Relaxed crystal structures

Mg14ZnFeO16 (Pmmm), relaxed in r2SCAN+U:
{"group": "Pmmm", "cell": {"a": 4.205, "b": 8.451, "c": 8.458}, "sites": [["Mg", "1a", 0, 0, 0], ["Mg", "1e", 0, 0.5, 0], ["Mg", "2o", 0.5, 0.2495, 0], ["Mg", "2p", 0.5, 0.2471, 0.5], ["Mg", "2s", 0.5, 0, 0.2496], ["Mg", "2t", 0.5, 0.5, 0.2474], ["Mg", "4u", 0, 0.2499, 0.25], ["Zn", "1c", 0, 0, 0.5], ["Fe", "1g", 0, 0.5, 0.5], ["O", "1b", 0.5, 0, 0], ["O", "1d", 0.5, 0, 0.5], ["O", "1f", 0.5, 0.5, 0], ["O", "1h", 0.5, 0.5, 0.5], ["O", "2m", 0, 0.2496, 0], ["O", "2n", 0, 0.2462, 0.5], ["O", "2q", 0, 0, 0.2456], ["O", "2r", 0, 0.5, 0.2438], ["O", "4v", 0.5, 0.2503, 0.251]]}

Zn5Fe2O8 (R3m), relaxed in r2SCAN+U:
{"group": "R3m", "cell": {"a": 3.223, "c": 57.288}, "sites": [["Fe", "3a", 0, 0, 0], ["O", "3a", 0, 0, 0.6835], ["Zn", "3a", 0, 0, 0.7176], ["O", "3a", 0, 0, 0.0624], ["Zn", "3a", 0, 0, 0.0967], ["O", "3a", 0, 0, 0.7748], ["Fe", "3a", 0, 0, 0.8105], ["O", "3a", 0, 0, 0.1439], ["O", "3a", 0, 0, 0.8462], ["Zn", "3a", 0, 0, 0.191], ["O", "3a", 0, 0, 0.2253], ["Zn", "3a", 0, 0, 0.9033], ["O", "3a", 0, 0, 0.9377], ["Zn", "3a", 0, 0, 0.2824], ["O", "3a", 0, 0, 0.3166]]}

MgZn4Fe2O8 (R3m), relaxed in r2SCAN+U:
{"group": "R3m", "cell": {"a": 3.252, "c": 57.192}, "sites": [["Mg", "3a", 0, 0, 0], ["O", "3a", 0, 0, 0.6802], ["Zn", "3a", 0, 0, 0.7132], ["O", "3a", 0, 0, 0.0598], ["Zn", "3a", 0, 0, 0.0929], ["O", "3a", 0, 0, 0.7727], ["Fe", "3a", 0, 0, 0.8069], ["O", "3a", 0, 0, 0.1427], ["O", "3a", 0, 0, 0.8446], ["Zn", "3a", 0, 0, 0.1867], ["O", "3a", 0, 0, 0.2227], ["Zn", "3a", 0, 0, 0.8979], ["O", "3a", 0, 0, 0.9339], ["Fe", "3a", 0, 0, 0.2795], ["O", "3a", 0, 0, 0.3098]]}

Zn7Fe2O10 (R3m), relaxed in r2SCAN+U:
{"group": "R3m", "cell": {"a": 3.224, "c": 72.987}, "sites": [["Fe", "3a", 0, 0, 0], ["O", "3a", 0, 0, 0.6798], ["Zn", "3a", 0, 0, 0.7066], ["O", "3a", 0, 0, 0.0489], ["Zn", "3a", 0, 0, 0.0759], ["O", "3a", 0, 0, 0.7515], ["Zn", "3a", 0, 0, 0.7784], ["O", "3a", 0, 0, 0.1208], ["Fe", "3a", 0, 0, 0.1488], ["O", "3a", 0, 0, 0.8154], ["O", "3a", 0, 0, 0.1768], ["Zn", "3a", 0, 0, 0.8524], ["O", "3a", 0, 0, 0.8794], ["Zn", "3a", 0, 0, 0.2216], ["O", "3a", 0, 0, 0.2486], ["Zn", "3a", 0, 0, 0.9241], ["O", "3a", 0, 0, 0.9511], ["Zn", "3a", 0, 0, 0.2934], ["O", "3a", 0, 0, 0.3202]]}

Zn8Fe2O11 (P2), relaxed in r2SCAN+U:
{"group": "P2", "cell": {"a": 3.311, "b": 5.532, "c": 13.461, "beta": 94.61}, "sites": [["Fe", "1a", 0, 0, 0], ["Fe", "1c", 0.5, 0.509, 0], ["O", "1a", 0, 0.3414, 0], ["O", "1c", 0.5, 0.8502, 0], ["O", "2e", 0.0574, -0.0074, 0.1551], ["O", "2e", 0.5416, 0.5111, 0.1488], ["Zn", "2e", 0.0549, 0.341, 0.1889], ["Zn", "2e", 0.5769, 0.8402, 0.2089], ["O", "2e", 0.0686, 0.3534, 0.3315], ["O", "2e", 0.6442, 0.8387, 0.361], ["Zn", "2e", 0.1578, 0.0353, 0.3986], ["Zn", "2e", 0.5922, 0.4841, 0.3891], ["O", "1d", 0.5, 0.2394, 0.5]]}

Zn11Fe2O14 (R3m), relaxed in r2SCAN+U:
{"group": "R3m", "cell": {"a": 3.216, "c": 104.81}, "sites": [["Fe", "3a", 0, 0, 0], ["O", "3a", 0, 0, 0.6759], ["Zn", "3a", 0, 0, 0.6945], ["O", "3a", 0, 0, 0.0342], ["Zn", "3a", 0, 0, 0.053], ["O", "3a", 0, 0, 0.3926], ["Zn", "3a", 0, 0, 0.4114], ["O", "3a", 0, 0, 0.751], ["Zn", "3a", 0, 0, 0.7698], ["O", "3a", 0, 0, 0.1095], ["Zn", "3a", 0, 0, 0.1283], ["O", "3a", 0, 0, 0.4679], ["Fe", "3a", 0, 0, 0.4875], ["O", "3a", 0, 0, 0.8208], ["O", "3a", 0, 0, 0.5071], ["Zn", "3a", 0, 0, 0.1801], ["O", "3a", 0, 0, 0.1989], ["Zn", "3a", 0, 0, 0.8718], ["O", "3a", 0, 0, 0.8906], ["Zn", "3a", 0, 0, 0.5636], ["O", "3a", 0, 0, 0.5824], ["Zn", "3a", 0, 0, 0.2553], ["O", "3a", 0, 0, 0.2741], ["Zn", "3a", 0, 0, 0.9471], ["O", "3a", 0, 0, 0.9659], ["Zn", "3a", 0, 0, 0.3055], ["O", "3a", 0, 0, 0.3242]]}

Zn7Fe2O10 (R3m), relaxed in r2SCANh:
{"group": "R3m", "cell": {"a": 3.215, "c": 72.786}, "sites": [["Fe", "3a", 0, 0, 0], ["O", "3a", 0, 0, 0.6798], ["Zn", "3a", 0, 0, 0.7066], ["O", "3a", 0, 0, 0.0489], ["Zn", "3a", 0, 0, 0.0759], ["O", "3a", 0, 0, 0.7515], ["Zn", "3a", 0, 0, 0.7785], ["O", "3a", 0, 0, 0.1208], ["Fe", "3a", 0, 0, 0.1487], ["O", "3a", 0, 0, 0.8154], ["O", "3a", 0, 0, 0.1767], ["Zn", "3a", 0, 0, 0.8523], ["O", "3a", 0, 0, 0.8793], ["Zn", "3a", 0, 0, 0.2215], ["O", "3a", 0, 0, 0.2485], ["Zn", "3a", 0, 0, 0.9241], ["O", "3a", 0, 0, 0.9511], ["Zn", "3a", 0, 0, 0.2934], ["O", "3a", 0, 0, 0.3203]]}

Zn11Fe2O14 (P2/m), relaxed in r2SCAN+U:
{"group": "P2/m", "cell": {"a": 5.569, "b": 3.223, "c": 34.992, "beta": 92.91}, "sites": [["Fe", "1a", 0, 0, 0], ["Fe", "1e", 0.5, 0.5, 0], ["O", "2m", 0.6751, 0, 0.0275], ["O", "2n", 0.1752, 0.5, 0.0275], ["Zn", "2m", 0.6939, 0, 0.0835], ["Zn", "2n", 0.1941, 0.5, 0.0836], ["O", "2m", 0.0336, 0, 0.1023], ["O", "2n", 0.5338, 0.5, 0.1024], ["Zn", "2m", 0.0511, 0, 0.1586], ["Zn", "2n", 0.552, 0.5, 0.1587], ["O", "2m", 0.7239, 0, 0.1775], ["O", "2n", 0.2237, 0.5, 0.1772], ["Zn", "2m", 0.7417, 0, 0.2339], ["Zn", "2n", 0.2421, 0.5, 0.2334], ["O", "2m", 0.0824, 0, 0.2523], ["O", "2n", 0.5808, 0.5, 0.2525], ["Zn", "2m", 0.1016, 0, 0.3085], ["Zn", "2n", 0.5975, 0.5, 0.3089], ["O", "2m", 0.7732, 0, 0.3266], ["O", "2n", 0.2703, 0.5, 0.3283], ["Zn", "2m", 0.7931, 0, 0.3826], ["Zn", "2n", 0.2881, 0.5, 0.3848], ["O", "2m", 0.1275, 0, 0.4048], ["O", "2n", 0.6321, 0.5, 0.4], ["Fe", "2m", 0.1542, 0, 0.4626], ["Zn", "2n", 0.6578, 0.5, 0.4566], ["O", "2m", 0.8242, 0, 0.4732], ["O", "2n", 0.3206, 0.5, 0.4669]]}

Zn11Ga2O14 (R3m), no spin, relaxed in r2SCAN+U:
{"group": "R3m", "cell": {"a": 3.209, "c": 104.358}, "sites": [["Ga", "3a", 0, 0, 0], ["O", "3a", 0, 0, 0.6757], ["Zn", "3a", 0, 0, 0.6945], ["O", "3a", 0, 0, 0.0342], ["Zn", "3a", 0, 0, 0.053], ["O", "3a", 0, 0, 0.7261], ["Zn", "3a", 0, 0, 0.7449], ["O", "3a", 0, 0, 0.0846], ["Zn", "3a", 0, 0, 0.1034], ["O", "3a", 0, 0, 0.7765], ["Zn", "3a", 0, 0, 0.7953], ["O", "3a", 0, 0, 0.135], ["Ga", "3a", 0, 0, 0.1541], ["O", "3a", 0, 0, 0.8208], ["O", "3a", 0, 0, 0.1732], ["Zn", "3a", 0, 0, 0.8462], ["O", "3a", 0, 0, 0.865], ["Zn", "3a", 0, 0, 0.2047], ["O", "3a", 0, 0, 0.2236], ["Zn", "3a", 0, 0, 0.8966], ["O", "3a", 0, 0, 0.9154], ["Zn", "3a", 0, 0, 0.2551], ["O", "3a", 0, 0, 0.274], ["Zn", "3a", 0, 0, 0.947], ["O", "3a", 0, 0, 0.9658], ["Zn", "3a", 0, 0, 0.3055], ["O", "3a", 0, 0, 0.3243]]}

Zn11Ga2O14 (P2/m), no spin, relaxed in r2SCAN+U:
{"group": "P2/m", "cell": {"a": 5.552, "b": 3.2, "c": 35.018, "beta": 92.86}, "sites": [["Ga", "1a", 0, 0, 0], ["Ga", "1e", 0.5, 0.5, 0], ["O", "2m", 0.6749, 0, 0.0269], ["O", "2n", 0.1749, 0.5, 0.0269], ["Zn", "2m", 0.6921, 0, 0.0831], ["Zn", "2n", 0.1923, 0.5, 0.0832], ["O", "2m", 0.0311, 0, 0.1022], ["O", "2n", 0.5314, 0.5, 0.1022], ["Zn", "2m", 0.0484, 0, 0.1584], ["Zn", "2n", 0.5494, 0.5, 0.1585], ["O", "2m", 0.7219, 0, 0.1777], ["O", "2n", 0.2219, 0.5, 0.1773], ["Zn", "2m", 0.7393, 0, 0.234], ["Zn", "2n", 0.2399, 0.5, 0.2335], ["O", "2m", 0.0794, 0, 0.2526], ["O", "2n", 0.5778, 0.5, 0.2529], ["Zn", "2m", 0.0985, 0, 0.3088], ["Zn", "2n", 0.5945, 0.5, 0.3093], ["O", "2m", 0.7711, 0, 0.3272], ["O", "2n", 0.2677, 0.5, 0.3289], ["Zn", "2m", 0.7902, 0, 0.3833], ["Zn", "2n", 0.2859, 0.5, 0.3854], ["O", "2m", 0.1246, 0, 0.4059], ["O", "2n", 0.6286, 0.5, 0.4008], ["Ga", "2m", 0.1471, 0, 0.4621], ["Zn", "2n", 0.6522, 0.5, 0.4575], ["O", "2m", 0.8264, 0, 0.4731], ["O", "2n", 0.3117, 0.5, 0.4676]]}
